Relaxed crystal structures

Zr5CrSb2 (I4/mcm), relaxed in PBEsol:
{"group": "I4/mcm", "cell": {"a": 11.017, "c": 5.456}, "sites": [["Zr", "4b", 0, 0.5, 0.25], ["Zr", "16k", 0.0732, 0.2041, 0], ["Cr", "4a", 0, 0, 0.25], ["Sb", "8h", 0.1632, 0.6632, 0]]}

Zr2GeTe (P63/mmc), relaxed in r2SCAN:
{"group": "P6_3/mmc", "cell": {"a": 3.982, "c": 13.798}, "sites": [["Zr", "4f", "1/3", "2/3", 0.6394], ["Te", "2a", 0, 0, 0], ["Ge", "2c", "1/3", "2/3", 0.25]]}

Zr2SbAs (R3m), relaxed in r2SCAN:
{"group": "R3m", "cell": {"a": 3.889, "c": 20.525}, "sites": [["Zr", "3a", 0, 0, 0], ["Zr", "3a", 0, 0, 0.189], ["As", "3a", 0, 0, 0.5933], ["Sb", "3a", 0, 0, 0.762]]}
